Relaxed structures: Cmc21 Zn2PN3(100) on Pnnm OsAs2(010)

3 cells of Zn2PN3(100) on 5 of OsAs2(010), with [010] along [100]; the film is strained by +2.6% and −0.5% in the plane and −0.3% along its normal. The learned potential PET-MAD placed the film on the substrate, for up to three pairs of terminations. DFT then relaxed up to 6 Å on each side of the interface, with the rest of the substrate held and the rest of the film rigid, and the same atoms of each slab alone.

The interface (80 As, 72 N, 40 Os, 24 P and 48 Zn atoms), relaxed in r2SCAN+rVV10:
264
Lattice="0 5.4111 0 -15.1369 0 0 0 0 56" pbc="T T F"
As -12.111 4.473 7.139
As -9.084 4.473 7.139
As -6.056 4.473 7.139
As -3.029 4.473 7.139
As -0.001 4.473 7.139
Os -13.627 2.79 8.155
Os -10.599 2.79 8.155
Os -7.572 2.79 8.155
Os -4.545 2.79 8.155
Os -1.517 2.79 8.155
As -15.135 0.958 8.838
As -12.108 0.958 8.838
As -9.08 0.958 8.838
As -6.053 0.958 8.838
As -3.026 0.958 8.838
As -13.621 3.623 10.327
As -10.594 3.623 10.327
As -7.566 3.623 10.327
As -4.539 3.623 10.327
As -1.511 3.623 10.327
Os -12.109 0.006 11.134
Os -9.081 0.006 11.134
Os -6.054 0.006 11.134
Os -3.027 0.006 11.134
Os 0.001 0.006 11.134
As -13.622 1.75 11.97
As -10.595 1.75 11.97
As -7.567 1.75 11.97
As -4.54 1.75 11.97
As -1.513 1.75 11.97
As -12.11 4.488 13.393
As -9.082 4.488 13.393
As -6.055 4.488 13.393
As -3.027 4.488 13.393
As 0 4.488 13.393
Os -13.623 2.706 14.222
Os -10.596 2.706 14.222
Os -7.569 2.706 14.222
Os -4.541 2.706 14.222
Os -1.514 2.706 14.222
As -12.11 0.923 15.051
As -9.082 0.923 15.051
As -6.055 0.923 15.051
As -3.027 0.923 15.051
As 0 0.923 15.051
As -13.623 3.629 16.492
As -10.596 3.629 16.492
As -7.569 3.629 16.492
As -4.541 3.629 16.492
As -1.514 3.629 16.492
Os -12.11 0 17.32
Os -9.082 0 17.32
Os -6.055 0 17.32
Os -3.027 0 17.32
Os 0 0 17.32
As -13.623 1.782 18.149
As -10.596 1.782 18.149
As -7.569 1.782 18.149
As -4.541 1.782 18.149
As -1.514 1.782 18.149
As -12.11 4.488 19.59
As -9.082 4.488 19.59
As -6.055 4.488 19.59
As -3.027 4.488 19.59
As 0 4.488 19.59
Os -13.623 2.706 20.419
Os -10.596 2.706 20.419
Os -7.569 2.706 20.419
Os -4.541 2.706 20.419
Os -1.514 2.706 20.419
As -12.11 0.923 21.248
As -9.082 0.923 21.248
As -6.055 0.923 21.248
As -3.027 0.923 21.248
As 0 0.923 21.248
As -13.623 3.629 22.688
As -10.596 3.629 22.688
As -7.569 3.629 22.688
As -4.541 3.629 22.688
As -1.514 3.629 22.688
Os -12.11 0 23.517
Os -9.082 0 23.517
Os -6.055 0 23.517
Os -3.027 0 23.517
Os 0 0 23.517
As -13.623 1.782 24.346
As -10.596 1.782 24.346
As -7.569 1.782 24.346
As -4.541 1.782 24.346
As -1.514 1.782 24.346
As -12.089 4.461 25.773
As -9.077 4.484 25.804
As -6.058 4.489 25.766
As -3.023 4.476 25.792
As -0.012 4.467 25.759
Os -13.61 2.727 26.58
Os -7.575 2.717 26.606
Os -4.547 2.728 26.591
Os -1.51 2.679 26.633
Os -10.586 2.686 26.659
As -12.09 0.907 27.428
As -6.052 0.937 27.404
As 0 0.899 27.406
As -9.068 0.914 27.498
As -3.031 0.915 27.468
As -13.641 3.691 28.791
As -10.577 3.681 28.911
As -7.532 3.671 28.881
As -4.558 3.691 28.853
As -1.515 3.665 28.882
Os -0.063 0.022 29.634
Os -6.059 0.107 29.638
Os -12.122 0.01 29.684
Os -3.01 0.04 29.714
Os -9.082 0.034 29.779
As -13.641 1.768 30.314
As -4.512 1.797 30.425
As -10.658 1.758 30.472
As -7.535 1.827 30.489
As -1.416 1.772 30.495
Zn -1.229 4.691 31.952
Zn -6.376 4.776 32.026
Zn -11.294 4.573 32.118
N -10.743 2.606 32.23
N -0.9 2.651 32.22
N -8.489 4.861 32.218
Zn -8.605 2.934 32.34
Zn -13.979 2.951 32.28
N -3.226 4.825 32.265
Zn -3.973 3.041 32.37
N -13.248 4.706 32.424
N -5.929 2.959 32.621
P -8.774 0.162 33.637
P -3.712 0.186 33.604
N -0.378 0.381 33.625
P -11.282 1.851 33.641
P -1.231 1.857 33.641
P -13.765 0.153 33.669
N -10.519 0.366 33.679
N -5.431 0.454 33.671
N -12.989 1.672 33.677
N -2.925 1.686 33.692
N -7.975 1.654 33.782
P -6.233 1.958 33.793
N -10.861 2.709 34.933
N -0.743 2.698 34.926
N -8.335 4.75 34.963
N -3.304 4.792 34.967
Zn -1.303 4.612 35.147
N -13.411 4.817 35.063
N -5.827 2.656 35.191
Zn -13.887 2.885 35.198
Zn -8.858 2.86 35.222
Zn -3.834 2.888 35.235
Zn -11.41 4.608 35.197
Zn -6.307 4.601 35.153
Zn -8.842 0.137 36.742
Zn -3.816 0.17 36.741
Zn -11.368 1.9 36.75
Zn -1.278 1.905 36.742
Zn -13.922 0.179 36.802
Zn -6.361 1.858 36.866
N -10.859 5.383 36.948
N -0.787 5.381 36.942
N -13.378 2.092 36.952
N -8.37 2.066 36.967
N -3.271 2.084 36.961
N -5.819 5.372 36.955
P -13.8 2.876 38.299
P -8.755 2.876 38.299
P -3.709 2.876 38.299
N -10.502 3.081 38.299
N -5.457 3.081 38.299
N -0.411 3.081 38.299
N -13.027 4.389 38.299
N -7.981 4.389 38.299
N -2.935 4.389 38.299
P -11.277 4.594 38.299
P -6.232 4.594 38.299
P -1.186 4.594 38.299
N -13.376 2.094 39.642
N -8.33 2.094 39.642
N -3.284 2.094 39.642
N -10.852 5.377 39.642
N -5.806 5.377 39.642
N -0.761 5.377 39.642
Zn -13.882 0.17 39.826
Zn -8.836 0.17 39.826
Zn -3.791 0.17 39.826
Zn -11.362 1.889 39.825
Zn -6.316 1.889 39.825
Zn -1.271 1.889 39.825
Zn -13.884 2.875 41.411
Zn -8.839 2.875 41.411
Zn -3.793 2.875 41.411
Zn -11.363 4.594 41.41
Zn -6.317 4.594 41.41
Zn -1.271 4.594 41.41
N -10.854 2.671 41.594
N -5.808 2.671 41.594
N -0.762 2.671 41.594
N -13.375 4.798 41.595
N -8.33 4.798 41.595
N -3.284 4.798 41.595
P -13.8 0.17 42.938
P -8.755 0.17 42.938
P -3.709 0.17 42.938
N -10.502 0.375 42.938
N -5.457 0.375 42.938
N -0.411 0.375 42.938
N -13.027 1.683 42.938
N -7.981 1.683 42.938
N -2.935 1.683 42.938
P -11.277 1.889 42.937
P -6.232 1.889 42.937
P -1.186 1.889 42.937
N -10.852 2.671 44.28
N -5.806 2.671 44.28
N -0.761 2.671 44.28
N -13.376 4.799 44.281
N -8.33 4.799 44.281
N -3.284 4.799 44.281
Zn -13.891 2.876 44.476
Zn -8.845 2.876 44.476
Zn -3.8 2.876 44.476
Zn -11.37 4.593 44.476
Zn -6.324 4.593 44.476
Zn -1.278 4.593 44.476
Zn -13.901 0.172 46.023
Zn -8.855 0.172 46.023
Zn -3.81 0.172 46.023
Zn -11.379 1.887 46.023
Zn -6.333 1.887 46.023
Zn -1.288 1.887 46.023
N -13.386 2.099 46.238
N -8.34 2.099 46.238
N -3.294 2.099 46.238
N -10.863 5.371 46.237
N -5.818 5.371 46.237
N -0.772 5.371 46.237
P -13.789 2.865 47.618
P -8.743 2.865 47.618
P -3.698 2.865 47.618
N -10.492 3.079 47.605
N -5.446 3.079 47.605
N -0.4 3.079 47.605
N -13.015 4.392 47.605
N -7.969 4.392 47.605
N -2.923 4.392 47.605
P -11.266 4.607 47.618
P -6.22 4.607 47.618
P -1.174 4.607 47.618
Zn -13.993 0.272 48.865
Zn -8.947 0.272 48.865
Zn -3.902 0.272 48.865
Zn -11.472 1.786 48.861
Zn -6.427 1.786 48.861
Zn -1.381 1.786 48.861
N -13.368 2.09 48.958
N -8.322 2.09 48.958
N -3.277 2.09 48.958
N -10.844 5.379 48.959
N -5.798 5.379 48.959
N -0.752 5.379 48.959

The strained slab of Cmc21 Zn2PN3(100) alone (72 N, 24 P and 48 Zn atoms), relaxed in r2SCAN+rVV10:
144
Lattice="0 5.4111 0 -15.1369 0 0 0 0 30.24" pbc="T T F"
N -10.832 2.675 6.782
N -5.787 2.675 6.782
N -0.741 2.675 6.782
N -13.355 4.794 6.782
N -8.309 4.794 6.782
N -3.263 4.794 6.782
Zn -13.973 2.966 6.867
Zn -8.927 2.966 6.867
Zn -3.881 2.966 6.867
Zn -11.449 4.503 6.867
Zn -6.404 4.503 6.867
Zn -1.358 4.503 6.867
P -13.773 0.16 8.119
P -8.728 0.16 8.119
P -3.682 0.16 8.119
N -10.472 0.376 8.14
N -5.426 0.376 8.14
N -0.38 0.376 8.14
N -12.995 1.682 8.139
N -7.949 1.682 8.139
N -2.904 1.682 8.139
P -11.251 1.898 8.119
P -6.205 1.897 8.119
P -1.159 1.898 8.119
N -10.851 2.663 9.505
N -5.806 2.663 9.505
N -0.76 2.663 9.505
N -13.375 4.806 9.505
N -8.329 4.806 9.504
N -3.283 4.806 9.504
Zn -13.89 2.877 9.71
Zn -8.844 2.877 9.71
Zn -3.799 2.877 9.71
Zn -11.368 4.591 9.709
Zn -6.322 4.592 9.709
Zn -1.276 4.591 9.709
Zn -13.887 0.168 11.266
Zn -8.842 0.168 11.266
Zn -3.796 0.168 11.266
Zn -11.364 1.89 11.266
Zn -6.319 1.89 11.266
Zn -1.273 1.89 11.266
N -13.371 2.087 11.455
N -8.325 2.087 11.455
N -3.279 2.087 11.455
N -10.848 5.382 11.455
N -5.803 5.382 11.455
N -0.757 5.382 11.455
P -13.785 2.875 12.8
P -8.74 2.875 12.8
P -3.694 2.875 12.8
N -10.488 3.08 12.8
N -5.442 3.08 12.8
N -0.396 3.08 12.8
N -13.012 4.388 12.8
N -7.966 4.388 12.8
N -2.921 4.388 12.8
P -11.262 4.593 12.799
P -6.217 4.593 12.799
P -1.171 4.593 12.799
N -13.361 2.093 14.143
N -8.315 2.093 14.143
N -3.269 2.093 14.143
N -10.837 5.376 14.142
N -5.792 5.376 14.142
N -0.746 5.376 14.142
Zn -13.867 0.169 14.327
Zn -8.822 0.169 14.327
Zn -3.776 0.169 14.327
Zn -11.347 1.888 14.326
Zn -6.302 1.888 14.326
Zn -1.256 1.888 14.326
Zn -13.87 2.874 15.912
Zn -8.824 2.874 15.912
Zn -3.778 2.874 15.912
Zn -11.348 4.594 15.911
Zn -6.302 4.594 15.911
Zn -1.256 4.594 15.911
N -10.839 2.671 16.095
N -5.793 2.671 16.095
N -0.748 2.671 16.095
N -13.361 4.798 16.096
N -8.315 4.798 16.096
N -3.269 4.798 16.096
P -13.785 0.17 17.439
P -8.74 0.17 17.439
P -3.694 0.17 17.439
N -10.488 0.375 17.438
N -5.442 0.375 17.438
N -0.396 0.375 17.438
N -13.012 1.683 17.438
N -7.966 1.683 17.438
N -2.921 1.683 17.438
P -11.262 1.888 17.438
P -6.217 1.888 17.438
P -1.171 1.888 17.438
N -10.837 2.67 18.781
N -5.792 2.67 18.781
N -0.746 2.67 18.781
N -13.361 4.798 18.782
N -8.315 4.798 18.782
N -3.269 4.798 18.782
Zn -13.876 2.875 18.977
Zn -8.831 2.875 18.977
Zn -3.785 2.875 18.977
Zn -11.355 4.593 18.977
Zn -6.309 4.593 18.977
Zn -1.264 4.593 18.977
Zn -13.886 0.171 20.524
Zn -8.841 0.171 20.524
Zn -3.795 0.171 20.524
Zn -11.364 1.886 20.523
Zn -6.319 1.886 20.523
Zn -1.273 1.886 20.523
N -13.371 2.099 20.738
N -8.325 2.099 20.738
N -3.28 2.099 20.738
N -10.848 5.37 20.738
N -5.803 5.37 20.738
N -0.757 5.37 20.738
P -13.774 2.864 22.119
P -8.728 2.864 22.119
P -3.683 2.864 22.119
N -10.477 3.079 22.105
N -5.431 3.079 22.105
N -0.385 3.079 22.105
N -13 4.391 22.106
N -7.954 4.391 22.106
N -2.909 4.391 22.106
P -11.251 4.606 22.119
P -6.205 4.606 22.119
P -1.159 4.606 22.119
Zn -13.978 0.271 23.366
Zn -8.932 0.271 23.366
Zn -3.887 0.271 23.366
Zn -11.457 1.785 23.362
Zn -6.412 1.785 23.362
Zn -1.366 1.785 23.362
N -13.353 2.09 23.458
N -8.308 2.09 23.458
N -3.262 2.09 23.458
N -10.829 5.378 23.459
N -5.783 5.378 23.459
N -0.738 5.378 23.459
